Relaxed crystal structures

PbO2 (P21/c), relaxed in r2SCAN:
{"group": "P2_1/c", "cell": {"a": 8.516, "b": 5.003, "c": 5.987, "beta": 102.77}, "sites": [["Pb", "2a", 0, 0, 0], ["Pb", "4e", 0.3352, -0.0016, 0.7714], ["O", "4e", 0.1155, 0.2239, 0.7671], ["O", "4e", 0.2195, 0.7727, 0.0113], ["O", "4e", 0.4511, 0.2349, 0.08]]}
